Relaxed structures from a DFT study of I on C's site in SiC (P63mc)

They can include metastable forms and reference structures, such as a clean host or a free molecule. Learned potentials proposed many of the starting structures, and made any amorphous part.

A periodic cell (C47ISi48, charge +3), relaxed in r2SCAN:
96
Lattice="0 0 10.0772 9.2335 5.3309 0 0 10.6619 0" pbc="T T T"
Si 4.608 2.661 0.001
Si 0 5.34 0.001
Si 4.625 7.992 0.001
I 9.231 5.33 1.748
C 1.567 2.72 1.892
C 4.605 2.659 1.891
C 3.077 5.33 1.874
C 6.092 5.328 1.891
C 1.571 7.943 1.892
C 4.627 7.99 1.891
C 7.664 8.051 1.892
C 3.139 10.66 1.892
C 6.155 10.663 1.874
C 9.232 10.674 1.891
C 7.66 13.274 1.891
Si 3.084 1.781 2.548
Si 4.551 4.429 2.524
Si 1.557 4.503 2.524
Si 3.118 7.06 2.524
Si 6.145 7.112 2.548
Si 4.678 9.76 2.524
Si 7.672 9.833 2.524
Si 6.111 12.39 2.524
Si 9.231 12.428 2.548
Si 7.314 4.223 2.685
Si 9.232 7.543 2.685
Si 1.914 9.556 2.685
C 3.073 1.775 4.43
C 4.604 4.436 4.413
C 1.539 4.455 4.413
C 3.087 7.1 4.413
C 6.158 7.105 4.429
C 4.627 9.767 4.413
C 7.692 9.786 4.413
C 6.143 12.431 4.413
C 9.232 12.443 4.429
C 7.661 4.423 4.477
C 9.232 7.144 4.477
C 1.569 9.755 4.478
Si -0.001 0 5.052
Si 1.567 2.699 5.068
Si 4.615 2.664 5.052
Si -0.001 5.333 5.051
Si 3.077 5.331 5.053
Si 6.112 5.339 5.068
Si 1.552 7.954 5.068
Si 4.618 7.995 5.051
Si 7.665 8.029 5.068
Si 3.12 10.671 5.068
Si 6.155 10.662 5.053
Si 7.68 13.285 5.068
C 1.549 2.694 6.927
C 4.617 2.666 6.932
C 0 5.33 6.932
C 3.078 5.33 6.934
C 6.126 5.326 6.926
C 1.558 7.973 6.926
C 4.616 7.997 6.932
C 7.684 8.024 6.926
C 3.107 10.657 6.927
C 6.155 10.662 6.934
C 7.675 13.304 6.926
C 0 0 6.99
Si 1.621 0.936 7.497
Si 7.613 6.266 7.496
Si 0 8.791 7.496
Si 6.147 3.549 7.559
Si 0.001 3.564 7.559
Si 3.093 3.565 7.567
Si 1.542 6.202 7.566
Si 4.6 6.227 7.566
Si 3.087 8.88 7.559
Si 6.142 8.896 7.566
Si 7.693 11.532 7.566
Si 4.634 11.557 7.566
Si 0.001 0.001 9.343
C 1.588 0.917 9.386
C 7.648 6.248 9.386
C 0.001 8.83 9.386
C 0.001 3.562 9.454
C 3.082 3.558 9.457
C 6.15 3.551 9.454
C 1.541 6.216 9.457
C 4.614 6.221 9.457
C 3.085 8.882 9.454
C 6.154 8.889 9.457
C 7.695 11.547 9.457
C 4.622 11.552 9.457
Si 1.538 2.692 10.059
Si 3.078 5.331 10.069
Si 6.133 5.317 10.058
Si 1.562 7.984 10.058
Si 7.695 8.023 10.059
Si 3.1 10.649 10.059
Si 6.156 10.662 10.069
Si 7.671 13.315 10.059

A periodic cell (C47ISi48, charge +1), relaxed in r2SCAN:
96
Lattice="0 0 10.0772 9.2335 5.3309 0 0 10.6619 0" pbc="T T T"
Si 4.606 2.66 0
I 0.038 0.03 1.886
C 1.591 2.714 1.861
C 3.07 5.329 1.88
C 6.086 5.335 1.874
C 1.555 7.919 1.859
C 4.628 7.982 1.876
C 7.631 8.047 1.857
C 3.148 10.678 1.864
C 6.155 10.657 1.881
C 9.227 10.684 1.872
C 4.609 13.322 1.881
C 7.665 13.267 1.874
Si 3.083 1.779 2.509
Si 4.561 4.424 2.512
Si 1.528 4.484 2.52
Si 3.105 7.08 2.515
Si 6.147 7.108 2.51
Si 4.653 9.748 2.519
Si 7.691 9.809 2.516
Si 6.113 12.401 2.513
Si 9.23 12.432 2.51
Si 7.284 4.206 2.663
Si 9.226 7.726 2.701
Si 2.046 9.473 2.691
C 3.072 1.773 4.407
C 4.604 4.438 4.405
C 1.542 4.456 4.414
C 0 7.114 4.406
C 3.088 7.091 4.409
C 6.161 7.104 4.407
C 4.63 9.77 4.413
C 7.683 9.79 4.41
C 6.146 12.431 4.405
C -0.001 1.825 4.458
C 7.654 4.419 4.457
C 1.581 9.748 4.457
Si 0.003 0.001 5.012
Si 4.614 2.664 5.032
Si 3.078 5.328 5.046
Si 4.619 7.993 5.032
Si 6.153 10.665 5.047
Si 9.231 10.664 5.032
Si 1.562 2.693 5.056
Si 6.119 5.337 5.053
Si 1.554 7.96 5.055
Si 7.671 8.027 5.056
Si 3.114 10.668 5.056
Si 7.683 13.292 5.053
C 1.546 2.684 6.922
C 4.615 2.665 6.919
C 3.075 5.326 6.927
C 6.131 5.328 6.918
C 1.55 7.975 6.92
C 4.616 7.993 6.92
C 7.681 8.016 6.921
C 3.098 10.659 6.921
C 6.149 10.663 6.928
C 9.23 10.662 6.92
C 7.679 13.307 6.919
C 9.227 15.988 6.927
Si 1.584 0.914 7.493
Si 7.645 6.246 7.496
Si 9.232 14.158 7.495
Si 6.148 3.55 7.552
Si 3.087 3.561 7.56
Si 1.541 6.202 7.557
Si 4.601 6.222 7.559
Si 3.084 8.879 7.552
Si 6.142 8.896 7.558
Si 9.232 8.892 7.553
Si 7.69 11.535 7.558
Si 4.627 11.556 7.56
C 1.575 0.909 9.38
C -0.001 3.558 9.446
C 3.085 3.56 9.444
C 6.153 3.552 9.447
C 1.543 6.21 9.441
C 4.61 6.219 9.444
C 7.656 6.24 9.385
C 0 8.84 9.385
C 3.082 8.883 9.446
C 6.148 8.894 9.441
C 7.69 11.544 9.444
C 4.625 11.554 9.445
Si 9.231 5.329 9.538
Si 1.546 2.682 10.057
Si 3.076 5.33 10.074
Si 6.132 5.327 10.059
Si 1.551 7.976 10.055
Si 4.627 7.988 10.076
Si 7.681 8.017 10.056
Si 3.095 10.659 10.057
Si 6.154 10.662 10.075
Si 9.231 10.676 10.074
Si 7.68 13.31 10.059

A periodic cell (C47ISi48, charge +2, atomic moments summing to 0.3 μB), relaxed in r2SCAN:
96
Lattice="0 0 10.0772 9.2335 5.3309 0 0 10.6619 0" pbc="T T T"
Si 4.608 2.661 0.003
Si 4.624 7.992 0.002
Si 9.232 10.672 0.002
I 0.021 10.669 1.839
C 1.579 2.72 1.88
C 4.608 2.662 1.89
C 3.075 5.332 1.881
C 6.089 5.333 1.884
C 1.56 7.926 1.874
C 4.629 7.986 1.885
C 7.647 8.051 1.877
C 3.145 10.674 1.877
C 6.152 10.658 1.881
C 9.229 10.675 1.887
C 7.662 13.268 1.885
Si 3.084 1.781 2.533
Si 4.557 4.429 2.522
Si 1.546 4.496 2.525
Si 3.111 7.074 2.524
Si 6.146 7.11 2.533
Si 4.661 9.753 2.526
Si 7.677 9.822 2.523
Si 6.111 12.394 2.522
Si 9.23 12.43 2.533
Si 7.301 4.216 2.675
Si 9.228 7.619 2.69
Si 1.999 9.503 2.695
C 3.072 1.774 4.422
C 4.605 4.437 4.413
C 1.54 4.455 4.417
C 3.088 7.095 4.416
C 6.16 7.105 4.422
C 4.63 9.769 4.418
C 7.689 9.788 4.415
C 6.144 12.432 4.413
C 9.232 12.445 4.422
C -0.001 1.821 4.47
C 7.656 4.421 4.47
C 1.576 9.751 4.471
Si 0.001 0 5.031
Si 4.614 2.664 5.046
Si 4.619 7.994 5.045
Si 9.232 10.665 5.046
Si 1.565 2.696 5.066
Si 3.078 5.329 5.054
Si 6.116 5.339 5.065
Si 1.553 7.958 5.066
Si 7.668 8.028 5.066
Si 3.117 10.669 5.066
Si 6.155 10.664 5.055
Si 7.681 13.289 5.065
C 1.547 2.688 6.928
C 4.616 2.666 6.93
C 3.076 5.328 6.935
C 6.129 5.327 6.927
C 1.552 7.975 6.927
C 4.614 7.996 6.929
C 7.683 8.019 6.927
C 3.101 10.659 6.928
C 6.154 10.663 6.935
C 9.232 10.661 6.929
C 7.678 13.307 6.927
C 9.229 5.329 6.955
Si 1.598 0.923 7.499
Si 7.632 6.254 7.5
Si -0.001 8.814 7.5
Si 6.148 3.55 7.559
Si -0.001 3.562 7.559
Si 3.09 3.562 7.566
Si 1.54 6.203 7.564
Si 4.602 6.226 7.565
Si 3.084 8.881 7.559
Si 6.142 8.895 7.564
Si 7.693 11.535 7.565
Si 4.63 11.557 7.565
C 1.581 0.914 9.388
C 7.65 6.245 9.39
C -0.001 8.835 9.39
C 0 3.559 9.453
C 3.083 3.559 9.454
C 6.151 3.552 9.454
Si 9.231 5.331 9.462
C 1.542 6.211 9.451
C 4.61 6.221 9.453
C 3.082 8.883 9.453
C 6.15 8.893 9.451
C 7.693 11.545 9.454
C 4.624 11.554 9.453
Si 1.542 2.688 10.061
Si 3.077 5.331 10.076
Si 6.132 5.323 10.062
Si 1.555 7.979 10.059
Si 7.687 8.021 10.059
Si 3.098 10.655 10.06
Si 6.154 10.662 10.076
Si 7.675 13.313 10.062

A periodic cell (C47ISi48, charge +3), relaxed in r2SCAN:
96
Lattice="0 0 10.0772 9.2335 5.3309 0 0 10.6619 0" pbc="T T T"
Si 0.002 5.332 0
Si 3.091 5.343 0.004
Si 6.155 5.33 -0.001
Si 1.545 7.979 0.004
Si 4.6 8 0.004
Si 3.08 10.662 -0.001
Si 6.145 10.675 0.004
Si 4.635 13.332 0.004
Si 7.691 13.31 0.004
C 1.574 2.685 1.821
C 7.66 8.015 1.821
C 0 10.621 1.821
C 4.626 2.671 1.886
C 0.001 5.323 1.897
C 3.089 5.335 1.887
C 6.162 5.333 1.896
C 1.538 7.986 1.887
C 4.609 8.003 1.886
C 3.072 10.665 1.897
C 6.146 10.665 1.887
C 7.697 13.316 1.886
Si 9.232 7.107 2.005
Si 4.62 4.444 2.513
Si 1.553 4.458 2.494
Si 0 7.102 2.514
Si 3.077 7.107 2.507
Si 6.133 7.11 2.494
Si 1.545 9.752 2.495
Si 4.612 9.775 2.514
Si 7.68 9.789 2.495
Si 3.099 12.443 2.494
Si 6.155 12.438 2.508
Si 7.686 15.082 2.494
C 4.625 4.446 4.411
C 1.576 4.493 4.41
C 0.001 7.096 4.411
C 3.078 7.108 4.398
C 6.093 7.112 4.41
I 9.232 7.105 4.4
C 1.566 9.716 4.41
C 4.607 9.779 4.411
C 7.659 9.825 4.41
C 3.141 12.444 4.409
C 6.157 12.438 4.398
C 7.667 15.046 4.41
Si 3.125 5.381 5.041
Si 1.559 7.933 5.042
Si 4.552 8.012 5.042
Si 6.111 10.71 5.042
Si 4.684 13.342 5.041
Si 7.676 13.262 5.042
Si 0.002 5.34 5.055
Si 6.147 5.324 5.055
Si 3.088 10.657 5.056
Si 1.939 2.896 5.205
Si 7.295 8.226 5.205
Si 0 10.2 5.205
C 0.002 5.333 6.927
C 3.09 5.338 6.925
C 6.153 5.328 6.926
C 1.542 7.983 6.926
C 4.606 8.002 6.926
C 3.081 10.661 6.927
C 6.146 10.669 6.926
C 4.63 13.332 6.925
C 7.695 13.313 6.925
C 1.575 2.685 6.981
C 7.66 8.016 6.982
C 0 10.621 6.981
Si 0.002 3.582 7.565
Si 3.137 3.586 7.605
Si 1.549 6.212 7.569
Si 4.622 6.229 7.569
Si 7.67 6.204 7.565
Si 0.003 8.82 7.605
Si 3.07 8.883 7.569
Si 6.101 8.917 7.606
Si 1.565 11.536 7.565
Si 7.69 11.542 7.569
Si 4.616 11.56 7.569
Si 6.168 14.213 7.568
C 1.541 0.889 9.442
C 0.002 3.554 9.443
C 7.696 6.219 9.443
C 3.116 3.575 9.458
C 1.546 6.21 9.457
C 4.625 6.229 9.457
C 0.003 8.844 9.458
C 3.069 8.888 9.457
C 6.122 8.906 9.459
C 7.694 11.54 9.457
C 4.613 11.56 9.457
C 6.169 14.217 9.457
Si 1.58 2.688 10.005
Si 7.656 8.019 10.006
Si 0.001 10.616 10.005

A periodic cell (C47ISi48, charge +1), relaxed in r2SCAN:
96
Lattice="0 0 10.0772 9.2335 5.3309 0 0 10.6619 0" pbc="T T T"
Si 3.084 5.338 0.001
Si 4.626 13.329 0.001
C 1.565 2.681 1.827
C 7.658 8.012 1.823
C 9.229 15.952 1.823
C 4.619 2.667 1.885
C 3.081 5.331 1.885
C 6.153 5.329 1.881
C 1.534 7.983 1.883
C 4.603 7.999 1.883
C 3.067 10.664 1.88
C 6.142 10.664 1.883
C 9.23 10.652 1.881
C 7.69 13.314 1.883
Si 9.227 7.104 2.092
Si 4.616 4.442 2.516
Si 1.542 4.455 2.501
Si 3.072 7.105 2.523
Si 6.131 7.103 2.499
Si 1.544 9.753 2.5
Si 4.603 9.775 2.514
Si 7.68 9.787 2.5
Si 3.09 12.435 2.501
Si 6.15 12.435 2.523
Si 9.229 12.427 2.514
Si 7.679 15.085 2.499
C 4.624 4.446 4.407
C 1.564 4.497 4.404
C 3.072 7.106 4.412
C 6.082 7.092 4.395
C 1.587 9.713 4.393
C 4.591 9.785 4.402
C 7.667 9.845 4.392
C 3.138 12.433 4.403
C 6.151 12.434 4.412
C 9.231 12.412 4.402
C 7.646 15.049 4.397
I 9.188 7.085 4.473
Si 6.146 5.325 5.043
Si 3.118 5.367 5.043
Si 1.54 7.945 5.048
Si 3.075 10.655 5.045
Si 6.111 10.686 5.049
Si 9.226 10.663 5.044
Si 4.667 13.343 5.043
Si 4.57 8.021 5.053
Si 7.691 13.273 5.052
Si 1.953 2.904 5.209
Si 0 10.046 5.25
Si 7.148 8.31 5.254
C 3.083 5.335 6.926
C 6.15 5.327 6.923
C 1.546 7.967 6.932
C 4.582 7.993 6.936
C 3.07 10.658 6.925
C 6.133 10.685 6.933
C 9.226 10.657 6.924
C 4.623 13.329 6.926
C 7.675 13.301 6.935
C 1.565 2.681 6.983
C 7.663 8.007 6.991
C 9.227 15.96 6.991
Si 3.12 3.578 7.579
Si 1.547 6.205 7.565
Si 4.61 6.231 7.561
Si 7.679 6.21 7.559
Si 3.061 8.871 7.565
Si 6.096 8.912 7.558
Si 9.229 8.893 7.557
Si 1.544 11.542 7.557
Si 7.675 11.543 7.565
Si 4.608 11.564 7.565
Si 6.163 14.204 7.561
Si 9.228 14.151 7.56
C 1.534 0.886 9.441
C 7.686 6.214 9.443
C 6.117 8.905 9.44
C 9.23 8.882 9.441
C 9.232 14.172 9.441
C 3.107 3.571 9.451
C 1.539 6.204 9.454
C 4.618 6.226 9.453
C 3.062 8.885 9.456
C 7.687 11.537 9.456
C 4.604 11.557 9.454
C 6.162 14.213 9.452
Si 1.566 2.681 10.011
Si 7.652 8.013 10.006
Si 9.227 15.947 10.007
Si 6.149 5.327 10.069
Si 1.535 7.979 10.076
Si 4.6 8.001 10.075
Si 3.072 10.66 10.069
Si 6.138 10.667 10.075
Si 9.229 10.658 10.069
Si 7.69 13.31 10.075

A periodic cell (C47ISi48, charge +1, atomic moments summing to 0.7 μB), relaxed in r2SCAN:
96
Lattice="0 0 10.0772 9.2335 5.3309 0 0 10.6619 0" pbc="T T T"
Si 0.001 1.777 1.801
C 1.601 2.701 1.837
C 7.636 8.032 1.833
C 0.002 10.592 1.833
C 0.004 5.323 1.885
C 3.092 5.339 1.883
C 6.163 5.333 1.885
C 1.542 7.983 1.881
C 4.606 8.003 1.88
C 3.073 10.667 1.884
C 6.146 10.67 1.88
C 4.632 13.333 1.883
C 7.696 13.313 1.881
Si 4.623 4.445 2.509
Si 1.557 4.453 2.495
Si 0.002 7.1 2.508
Si 3.079 7.108 2.51
Si 6.138 7.115 2.495
Si 1.542 9.753 2.494
Si 4.612 9.777 2.507
Si 7.679 9.785 2.494
Si 3.096 12.448 2.495
Si 6.157 12.437 2.51
Si 7.694 15.084 2.495
C 4.625 4.446 4.404
C 1.573 4.5 4.407
C 0.003 7.094 4.402
C 3.08 7.11 4.403
C 6.087 7.1 4.402
I 9.213 7.101 4.364
C 1.583 9.715 4.401
C 4.606 9.782 4.401
C 7.668 9.841 4.4
C 3.145 12.438 4.406
C 6.159 12.436 4.403
C 7.657 15.047 4.403
Si 0.002 5.341 5.042
Si 6.148 5.325 5.041
Si 3.122 5.373 5.039
Si 1.552 7.946 5.041
Si 4.571 8.018 5.045
Si 3.088 10.657 5.042
Si 6.119 10.695 5.043
Si 4.675 13.342 5.039
Si 7.689 13.273 5.044
Si 1.925 2.887 5.196
Si 7.249 8.257 5.22
Si 0.004 10.158 5.216
C 0.002 5.336 6.915
C 3.09 5.339 6.923
C 6.152 5.327 6.914
C 1.547 7.978 6.925
C 4.598 7.999 6.928
C 3.084 10.659 6.915
C 6.144 10.678 6.926
C 4.63 13.332 6.923
C 7.689 13.309 6.927
C 1.572 2.684 6.976
C 7.668 8.011 6.982
C 0 10.628 6.981
Si 0.003 3.576 7.551
Si 3.127 3.581 7.59
Si 1.55 6.211 7.564
Si 4.62 6.231 7.561
Si 7.676 6.207 7.553
Si 0.002 8.828 7.581
Si 3.07 8.88 7.564
Si 6.108 8.913 7.579
Si 1.56 11.54 7.551
Si 7.688 11.544 7.563
Si 4.616 11.562 7.564
Si 6.168 14.21 7.561
C 0.003 3.577 9.419
C 7.675 6.207 9.42
C 0.004 8.859 9.445
C 6.136 8.9 9.444
C 1.561 11.54 9.419
C 3.103 3.567 9.45
C 1.546 6.214 9.452
C 4.621 6.227 9.451
C 3.074 8.885 9.453
C 7.694 11.545 9.453
C 4.617 11.557 9.453
C 6.165 14.213 9.451
Si 1.546 2.669 10.022
Si 7.69 8 10.019
Si 0.001 10.655 10.019
Si 0.003 5.333 10.066
Si 3.086 5.336 10.075
Si 6.154 5.329 10.066
Si 1.54 7.989 10.074
Si 4.612 8.002 10.073
Si 3.081 10.662 10.066
Si 6.151 10.665 10.073
Si 4.626 13.33 10.075
Si 7.698 13.319 10.074

A periodic cell (C47ISi48, charge -1), relaxed in r2SCAN:
96
Lattice="0 0 10.0772 9.2335 5.3309 0 0 10.6619 0" pbc="T T T"
Si 4.615 2.665 0.005
Si 3.08 5.328 0.005
Si 1.538 8 0.004
Si 4.625 8.003 0
Si 6.158 10.655 0
Si 7.703 13.327 0.004
Si 0.003 1.777 1.711
C 1.613 2.707 1.869
C 0.007 5.323 1.887
C 3.093 5.342 1.892
C 6.164 5.332 1.888
C 1.547 7.984 1.889
C 4.607 8.002 1.887
C 7.629 8.038 1.857
C 0.005 10.581 1.861
C 3.072 10.668 1.886
C 6.149 10.671 1.886
C 4.634 13.331 1.892
C 7.696 13.312 1.89
Si 3.091 1.791 2.509
Si 1.561 4.446 2.509
Si 4.623 4.444 2.517
Si 0.004 7.101 2.515
Si 3.082 7.11 2.521
Si 6.145 7.119 2.506
Si 1.537 9.755 2.507
Si 4.613 9.778 2.512
Si 7.68 9.779 2.506
Si 6.158 12.436 2.521
Si 7.702 15.085 2.507
C 4.623 4.443 4.41
C 1.571 4.505 4.418
C 0.007 7.096 4.405
C 3.085 7.112 4.418
C 6.085 7.086 4.405
I 9.186 7.097 4.372
C 1.596 9.714 4.409
C 4.603 9.787 4.4
C 7.681 9.854 4.401
C 3.147 12.433 4.417
C 6.157 12.432 4.418
C 7.651 15.045 4.412
Si 0.001 5.344 5.043
Si 6.147 5.324 5.042
Si 3.09 10.655 5.043
Si 3.121 5.368 5.05
Si 1.551 7.955 5.053
Si 4.593 8.026 5.064
Si 6.126 10.674 5.059
Si 4.668 13.34 5.05
Si 7.697 13.278 5.058
Si 1.915 2.881 5.199
Si 0.007 10.134 5.23
Si 7.176 8.301 5.257
C 0.003 5.341 6.915
C 3.088 5.338 6.934
C 6.148 5.323 6.914
C 1.551 7.978 6.937
C 4.589 7.994 6.947
C 3.089 10.657 6.915
C 6.145 10.689 6.942
C 4.628 13.331 6.933
C 7.689 13.309 6.94
C 1.571 2.683 6.982
C 7.676 8.005 6.994
C 0 10.629 6.989
Si 1.559 11.54 7.549
Si 0.002 3.573 7.55
Si 3.118 3.576 7.595
Si 1.552 6.214 7.572
Si 4.616 6.232 7.569
Si 7.679 6.208 7.554
Si 0.003 8.835 7.583
Si 3.074 8.877 7.574
Si 6.115 8.91 7.567
Si 7.687 11.55 7.573
Si 4.62 11.563 7.574
Si 6.169 14.205 7.568
C 0.004 3.603 9.404
C 7.651 6.191 9.405
C 6.152 8.892 9.447
C 1.582 11.528 9.403
C 3.086 3.557 9.461
C 1.547 6.221 9.461
C 4.616 6.223 9.46
C 0.005 8.877 9.456
C 3.079 8.884 9.464
C 4.62 11.553 9.463
C 7.697 11.55 9.463
C 6.16 14.208 9.459
Si 0.001 0.053 10.046
Si 7.739 7.971 10.041
Si 1.492 2.638 10.053
Si 0.006 5.334 10.068
Si 6.152 5.325 10.067
Si 3.082 10.663 10.068

A periodic cell (C47ISi48, charge -1, atomic moments summing to 0.8 μB), relaxed in r2SCAN:
96
Lattice="0 0 10.0772 9.2335 5.3309 0 0 10.6619 0" pbc="T T T"
Si 3.087 5.336 0.007
Si 6.153 10.66 -0.001
Si 4.627 13.331 0.007
C 1.606 2.703 1.85
C 7.635 8.033 1.834
C 0.003 10.59 1.832
Si 0.002 1.777 1.867
C 0.008 5.32 1.88
C 3.093 5.343 1.892
C 6.161 5.334 1.88
C 1.543 7.986 1.882
C 4.605 8.005 1.883
C 3.075 10.674 1.88
C 6.149 10.671 1.884
C 4.636 13.333 1.892
C 7.699 13.313 1.881
Si 4.626 4.448 2.522
Si 1.558 4.453 2.511
Si 0.005 7.096 2.514
Si 3.078 7.116 2.533
Si 6.138 7.116 2.506
Si 1.544 9.761 2.507
Si 4.61 9.782 2.515
Si 7.685 9.783 2.507
Si 3.098 12.449 2.511
Si 6.165 12.437 2.534
Si 7.693 15.086 2.507
C 4.624 4.447 4.414
C 1.583 4.502 4.415
C 0.01 7.069 4.391
C 3.072 7.124 4.423
C 6.08 7.087 4.391
I 9.178 7.068 4.393
C 1.603 9.735 4.385
C 4.594 9.798 4.395
C 7.69 9.848 4.387
C 3.153 12.446 4.415
C 6.172 12.433 4.423
C 7.638 15.054 4.39
Si 0.003 5.333 5.038
Si 6.154 5.329 5.035
Si 3.123 5.383 5.045
Si 3.082 10.661 5.037
Si 4.686 13.341 5.045
Si 1.516 7.975 5.066
Si 4.594 8.036 5.061
Si 6.128 10.664 5.062
Si 7.729 13.294 5.066
Si 1.896 2.87 5.18
Si 7.122 8.335 5.275
Si 0.009 9.971 5.285
C 4.628 2.674 6.931
C 0.003 5.335 6.922
C 3.091 5.334 6.93
C 6.157 5.332 6.919
C 4.586 7.991 6.947
C 3.084 10.661 6.921
C 6.142 10.699 6.949
C 1.581 2.689 6.977
C 1.569 7.962 6.952
C 7.686 8.008 7.002
C 0.005 10.654 7.002
C 7.67 13.299 6.952
Si 0.005 8.831 7.526
Si 6.112 8.914 7.539
Si 0.006 3.567 7.552
Si 3.124 3.58 7.587
Si 1.558 6.209 7.572
Si 4.617 6.234 7.564
Si 7.693 6.217 7.557
Si 3.073 8.873 7.573
Si 1.554 11.546 7.552
Si 7.682 11.55 7.573
Si 4.619 11.568 7.57
Si 6.169 14.208 7.566
C 0.007 3.576 9.425
C 7.674 6.206 9.429
C 0.005 8.86 9.43
C 6.137 8.9 9.437
C 1.563 11.542 9.426
C 3.099 3.565 9.457
C 1.547 6.211 9.462
C 4.62 6.227 9.457
C 3.075 8.89 9.463
C 7.698 11.543 9.463
C 4.617 11.56 9.461
C 6.164 14.214 9.458
Si 1.536 2.662 10.04
Si 7.691 7.998 10.025
Si 0.001 10.654 10.023
Si 0.006 5.329 10.072
Si 6.155 5.33 10.071
Si 1.535 7.994 10.074
Si 4.617 8.008 10.075
Si 3.082 10.666 10.072
Si 7.707 13.322 10.073

A periodic cell (C47ISi48, charge -3), relaxed in r2SCAN:
96
Lattice="0 0 10.0772 9.2335 5.3309 0 0 10.6619 0" pbc="T T T"
Si 4.606 2.669 0.008
Si 3.083 5.319 0.007
Si 6.162 5.325 0.003
Si 1.538 7.991 0.025
Si 4.628 8.002 0.007
Si 6.149 10.649 0.006
Si 3.072 10.656 0.003
Si 9.232 10.663 0.003
Si 7.696 13.323 0.024
Si -0.001 1.774 1.761
C 1.612 2.709 1.855
C 3.093 5.336 1.894
C 6.173 5.329 1.887
C 1.545 7.976 1.909
C 4.607 7.997 1.893
C 7.624 8.041 1.856
C 0.002 10.57 1.881
C 3.061 10.659 1.888
C 6.141 10.668 1.892
C 9.231 10.656 1.885
C 4.626 13.327 1.894
C 7.69 13.306 1.909
Si 3.078 1.786 2.524
Si 1.553 4.446 2.519
Si 4.63 4.442 2.522
Si 6.15 7.115 2.521
Si 1.532 9.747 2.529
Si 4.603 9.773 2.521
Si 7.674 9.781 2.52
Si 9.232 12.425 2.534
Si 7.7 15.079 2.526
Si 3.09 7.097 2.552
Si 6.143 12.43 2.55
C 1.536 4.524 4.388
C 4.668 4.454 4.385
C 0.001 7.102 4.426
C 3.108 7.087 4.44
C 6.101 7.062 4.393
I 9.228 7.203 4.372
C 1.569 9.693 4.437
C 4.57 9.786 4.391
C 7.684 9.858 4.391
C 3.129 12.399 4.392
C 6.128 12.425 4.439
C 7.67 15.025 4.434
Si 6.157 5.326 5.038
Si 3.077 10.659 5.039
Si 9.231 10.664 5.038
Si 4.598 2.714 5.091
Si 3.124 5.278 5.094
Si 1.579 7.922 5.056
Si 4.637 8.039 5.091
Si 6.112 10.623 5.087
Si 7.663 13.256 5.056
Si 0.003 10.294 5.172
Si 2.164 3.029 5.309
Si 7.071 8.351 5.309
C 0 5.329 6.925
C 6.147 5.324 6.923
C 1.532 7.982 6.945
C 3.088 10.658 6.923
C 7.705 13.313 6.944
C 1.54 2.655 7.017
C 3.087 5.381 6.983
C 4.564 7.989 6.978
C 7.696 7.98 7.017
C 0 10.598 6.982
C 6.144 10.711 6.974
C 4.67 13.319 6.98
Si 3.12 3.577 7.514
Si 6.115 8.906 7.51
Si 0.003 3.552 7.564
Si 1.548 6.216 7.583
Si 4.609 6.24 7.592
Si 7.681 6.202 7.557
Si 0 8.833 7.614
Si 3.065 8.874 7.582
Si 1.555 11.538 7.556
Si 7.687 11.547 7.581
Si 4.627 11.568 7.593
Si 6.176 14.205 7.583
C 0.001 3.599 9.424
C 3.094 3.561 9.443
C 7.655 6.19 9.41
C 6.141 8.895 9.44
C 1.577 11.523 9.414
C 1.539 6.219 9.474
C 4.627 6.219 9.479
C 0.003 8.874 9.48
C 3.07 8.879 9.474
C 4.609 11.549 9.479
C 7.693 11.552 9.472
C 6.167 14.211 9.474
Si 1.51 2.647 10.047
Si 7.727 7.974 10.045
Si 9.232 5.402 10.073

A periodic cell (C47ISi48, charge -2, atomic moments summing to 0.4 μB), relaxed in r2SCAN:
96
Lattice="0 0 10.0772 9.2335 5.3309 0 0 10.6619 0" pbc="T T T"
Si 4.62 2.667 0.007
Si 3.083 5.332 0.007
Si 1.539 7.996 0.004
Si 7.704 13.323 0.002
Si 0.002 1.777 1.748
C 7.625 8.039 1.85
C 1.617 2.71 1.871
C 0.011 5.321 1.882
C 3.094 5.342 1.893
C 6.164 5.332 1.882
C 1.547 7.985 1.89
C 4.609 8.005 1.881
C 0.002 10.577 1.856
C 3.07 10.674 1.88
C 6.152 10.669 1.882
C 4.634 13.331 1.893
C 7.697 13.31 1.888
Si 3.092 1.793 2.513
Si 1.563 4.446 2.513
Si 4.626 4.445 2.52
Si 0.006 7.098 2.514
Si 3.086 7.114 2.527
Si 6.144 7.119 2.508
Si 1.537 9.761 2.51
Si 4.61 9.782 2.508
Si 7.686 9.777 2.51
Si 6.162 12.431 2.527
Si 7.699 15.083 2.508
C 4.625 4.441 4.413
C 1.585 4.503 4.423
C 0.013 7.083 4.396
C 3.094 7.121 4.418
C 6.088 7.074 4.389
I 9.15 7.07 4.361
C 1.601 9.725 4.395
C 4.584 9.802 4.383
C 7.701 9.85 4.386
C 3.152 12.446 4.421
C 6.162 12.417 4.419
C 7.639 15.042 4.397
Si 0.003 5.339 5.037
Si 6.152 5.327 5.035
Si 3.127 5.384 5.045
Si 3.086 10.66 5.036
Si 4.684 13.332 5.045
Si 1.541 7.966 5.059
Si 4.626 8.048 5.075
Si 6.127 10.63 5.075
Si 7.71 13.281 5.059
Si 1.868 2.855 5.172
Si 7.085 8.356 5.298
Si 0.007 10.047 5.262
C 4.626 2.677 6.932
C 0.002 5.341 6.915
C 3.092 5.335 6.932
C 6.158 5.33 6.914
C 1.558 7.972 6.948
C 3.088 10.658 6.914
C 7.684 13.31 6.946
C 1.586 2.692 6.973
C 4.576 7.986 6.961
C 7.697 8.001 7.006
C 0.008 10.639 7.004
C 6.142 10.712 6.96
Si 6.117 8.913 7.526
Si 1.562 11.543 7.549
Si 0.006 3.573 7.552
Si 3.12 3.578 7.601
Si 1.554 6.213 7.568
Si 4.617 6.232 7.568
Si 7.692 6.216 7.557
Si 0.006 8.838 7.569
Si 3.073 8.873 7.576
Si 4.62 11.57 7.574
Si 7.683 11.555 7.575
Si 6.169 14.208 7.565
C 0.005 3.602 9.406
C 7.657 6.195 9.411
C 6.139 8.9 9.436
C 1.58 11.53 9.403
C 3.094 3.562 9.464
C 1.548 6.216 9.458
C 4.621 6.221 9.459
C 0.005 8.862 9.459
C 3.076 8.891 9.464
C 7.701 11.547 9.464
C 4.614 11.558 9.462
C 6.162 14.212 9.456
Si 0.001 0.045 10.045
Si 7.729 7.979 10.036
Si 1.484 2.634 10.059
Si 0.009 5.332 10.068
Si 6.157 5.328 10.068
Si 4.624 8.007 10.071
Si 3.079 10.667 10.068
Si 6.155 10.655 10.072
